Relaxed structures from a DFT study of a regular O atom near the interface of amorphous Al2O3 on β-Ga2O3(-201)

They can include metastable forms and reference structures, such as a clean host or a free molecule. Learned potentials proposed many of the starting structures, and made any amorphous part.

A reaction's end (Al48Ga60HO162, charge +1), relaxed in HSE06:
271
Lattice="10.5862 0 0 0.3246 10.5813 0 0 0 25.3893" pbc="T T T"
Al 0.466 9.924 0.014
Ga 5.958 8.675 0.121
Ga 3.654 6.671 0.236
Ga 7.772 0.153 0.372
Ga 9.896 2.275 0.365
Ga 1.682 4.257 0.425
O 5.422 6.966 0.805
O 3.353 4.873 0.86
O 7.577 9.11 1.034
O 9.538 0.501 1.125
O 6.684 1.608 1.118
O 0.984 2.693 1.082
O 0.384 5.52 1.068
O 4.755 9.986 1.087
O 6.084 4.154 1.247
O 8.38 6.158 1.171
O 3.868 1.91 1.271
O 2.587 7.708 1.296
O 10.471 8.517 1.317
O 1.817 10.442 1.321
O 8.777 3.418 1.376
Ga 6.399 5.956 2.099
Ga 2.042 1.619 2.246
Ga 4.269 3.834 2.197
Ga 8.676 8.049 2.179
Ga 3.174 9.29 2.176
Ga 1.015 7.21 2.263
Ga 4.974 0.828 2.47
Ga 7.28 2.927 2.504
Ga 9.357 4.981 2.483
Ga 10.809 10.131 2.611
O 2.724 3.228 3.195
O 4.894 5.367 3.2
O 7.097 7.413 3.159
O 3.268 0.397 3.32
O 5.498 2.543 3.332
O 9.874 6.741 3.267
O 7.643 4.663 3.364
O 2.049 6.051 3.437
O 4.268 8.223 3.415
O 1.459 8.857 3.413
O 9.226 9.483 3.429
O 0.581 1.102 3.458
O 6.441 10.298 3.464
O 8.315 1.777 3.583
O 10.495 3.942 3.558
Ga 3.735 6.555 4.007
Ga 5.96 8.586 4.024
Ga 1.617 4.39 4.093
Ga 7.773 0.123 4.163
Ga 9.989 2.285 4.168
Ga 3.173 0.528 5.194
Ga 5.371 2.659 5.216
Ga 7.551 4.783 5.231
Ga 9.746 6.895 5.151
Ga 1.36 8.971 5.261
O 4.889 0.961 5.694
O 7.074 3.086 5.734
O 9.261 5.214 5.718
O 0.846 7.288 5.738
O 3.054 9.431 5.748
O 1.48 4.501 5.947
O 3.65 6.628 5.892
O 5.855 8.73 5.895
O 7.673 0.27 5.994
O 2.043 1.729 5.975
O 9.859 2.402 6.004
O 4.216 3.851 5.952
O 6.4 5.974 5.959
O 8.599 8.07 5.953
O 10.778 10.184 5.988
Ga 0.488 1.149 7.005
Ga 8.094 2.042 7.028
Ga 2.666 3.267 6.989
Ga 10.276 4.158 7.006
Ga 4.842 5.395 6.96
Ga 1.883 6.251 6.983
Ga 7.043 7.505 6.968
Ga 4.08 8.366 6.967
Ga 9.22 9.601 6.997
Ga 6.244 10.495 6.984
O 9.301 0.791 8.01
O 6.524 1.467 7.987
O 0.904 2.915 8.003
O 8.71 3.594 8.003
O 3.094 5.036 7.995
O 0.329 5.68 8.001
O 5.269 7.143 7.982
O 2.508 7.799 7.963
O 7.447 9.244 7.994
O 4.696 9.915 7.965
O 1.535 0.072 8.217
O 3.717 2.196 8.204
O 5.887 4.327 8.21
O 8.078 6.433 8.213
O 10.263 8.533 8.219
Ga 3.227 0.52 8.774
Ga 5.391 2.659 8.799
Ga 7.564 4.778 8.814
Ga 9.764 6.864 8.804
Ga 1.367 8.976 8.787
Ga 9.2 0.906 9.875
Ga 0.794 3.039 9.87
Ga 2.986 5.147 9.873
Ga 5.178 7.25 9.857
Ga 7.353 9.359 9.865
O 0.314 1.35 10.404
O 2.499 3.461 10.401
O 4.682 5.579 10.429
O 6.87 7.678 10.42
O 9.046 9.801 10.412
O 3.127 0.633 10.628
O 8.042 2.107 10.637
O 10.221 4.233 10.637
O 4.012 8.434 10.623
O 1.26 9.086 10.64
O 6.192 10.566 10.615
O 5.299 2.767 10.657
O 7.477 4.89 10.676
O 1.834 6.333 10.672
O 9.672 6.986 10.665
Ga 1.357 0.275 11.637
Ga 6.485 1.524 11.648
Ga 4.646 9.979 11.626
Ga 3.537 2.407 11.671
Ga 8.67 3.653 11.66
Ga 5.703 4.527 11.717
Ga 0.263 5.76 11.688
Ga 7.895 6.627 11.72
Ga 2.461 7.867 11.666
Ga 10.088 8.732 11.674
O 1.985 1.808 12.632
O 10.705 10.288 12.623
O 4.737 1.169 12.716
O 6.933 3.295 12.738
O 4.128 3.958 12.659
O 6.324 6.067 12.7
O 8.526 8.175 12.659
O 2.881 9.606 12.667
O 7.522 0.445 12.839
O 9.716 2.577 12.835
O 9.123 5.411 12.776
O 0.688 7.532 12.785
O 5.684 8.908 12.835
O 1.302 4.674 12.855
O 3.468 6.839 12.952
Ga 9.219 0.9 13.348
Ga 0.824 2.997 13.39
Ga 7.367 9.351 13.411
Ga 2.968 5.146 13.458
Ga 5.164 7.268 13.466
Al 2.808 9.718 14.436
Al 4.682 1.198 14.52
Al 6.897 3.369 14.535
Al 9.154 5.477 14.599
Al 0.574 7.628 14.599
O 4.462 10.142 14.944
O 6.31 1.747 15.004
O 1.309 0.224 15.146
O 8.556 3.857 15.081
O 0.203 5.961 15.116
O 9.099 0.968 15.185
O 0.749 2.888 15.215
O 5.679 4.516 15.213
O 2.178 8.221 15.153
O 2.888 5.024 15.265
O 8.032 6.66 15.319
O 5.355 7.362 15.309
O 7.278 9.479 15.252
O 3.541 2.295 15.359
O 10.001 8.739 15.398
Al 6.451 6.058 15.916
Al 1.873 1.693 15.998
Al 7.326 0.653 16.105
Al 4.077 3.883 16.1
Al 9.662 2.708 16.204
Al 5.582 9.039 16.16
Al 10.515 10.338 16.166
Al 1.382 5.144 16.443
Al 8.475 8.277 16.417
Al 2.359 8.295 16.952
O 5.665 0.106 17.064
O 0.127 1.351 17.119
O 7.996 2.226 17.075
O 10.508 4.152 17.178
O 8.739 10.184 17.228
O 1.522 6.771 17.342
O 6.769 8.057 17.329
O 3.967 9.029 17.257
O 2.685 4.179 17.44
O 6.942 5.228 17.388
O 1.056 9.432 17.449
O 2.627 1.016 17.537
O 5.119 3.494 17.669
O 9.32 7.175 17.705
Al 4.112 0.119 17.907
Al 6.994 3.385 18.072
Al 1.104 0.401 18.263
Al 8.216 5.927 18.351
Al 3.845 4.099 18.726
Al 0.34 7.396 18.668
Al 7.815 0.528 18.795
Al 10.233 4.087 18.902
O 8.481 4.241 18.973
Al 6.648 8.256 19.095
O 6.649 1.904 19.174
O 10.714 5.725 19.55
O 2.138 7.873 19.633
O 4.39 0.421 19.664
O 4.218 5.532 19.684
O 7.479 6.779 19.718
O 4.95 8.321 19.71
O 7.57 9.613 19.69
O 1.194 0.157 19.934
O 9.162 0.657 19.882
O 0.482 2.859 19.853
O 10.333 8.555 19.912
O 3.523 2.926 20.012
Al 3.646 7.152 20.115
Al 5.24 2.03 20.275
Al 1.961 3.05 20.807
Al 1.268 9.082 20.814
Al 9.08 9.572 20.827
Al 4.436 9.688 20.788
Al 10.556 1.258 20.861
O 5.843 3.678 21.027
Al 0.347 5.803 21.288
Al 5.058 5.273 21.354
Al 7.996 6.471 21.378
O 1.678 4.638 21.664
O 9.247 5.206 21.832
O 4.134 6.844 21.804
O 2.937 9.401 21.757
O 1.597 1.81 21.946
O 8.662 7.996 21.908
O 10.653 10.203 21.885
O 5.425 1.426 21.986
O 0.918 7.286 22.009
O 6.446 6.189 22.12
O 5.562 9.289 22.085
O 9.52 2.18 22.227
O 8.19 10.497 22.31
Al 6.203 0.015 22.732
Al 5.554 3.072 22.757
O 4.298 4.401 22.777
Al 5.503 7.621 22.827
Al 8.952 3.724 22.869
Al 9.377 0.536 23.159
Al 2.651 4.744 23.165
Al 3.104 9.38 23.543
O 7.201 3.486 23.609
Al 1.762 1.702 23.667
Al 0.975 7.342 23.736
Al 8.642 8.262 23.652
H 7.843 2.15 23.999
O 6.926 7.978 23.995
O 3.061 0.495 24.095
O 2.054 3.399 24.149
O 2.202 6.11 24.227
O 9.861 6.999 24.231
O 4.285 8.153 24.192
O 1.539 8.916 24.267
O 0.287 0.986 24.352
O 5.092 2.454 24.415
O 9.738 4.122 24.412
O 9.457 9.667 24.383
O 8.412 1.517 24.509
O 6.254 10.552 24.506
Al 4.452 0.928 25.172
Al 6.447 3.062 25.315
Al 9.566 5.641 25.311
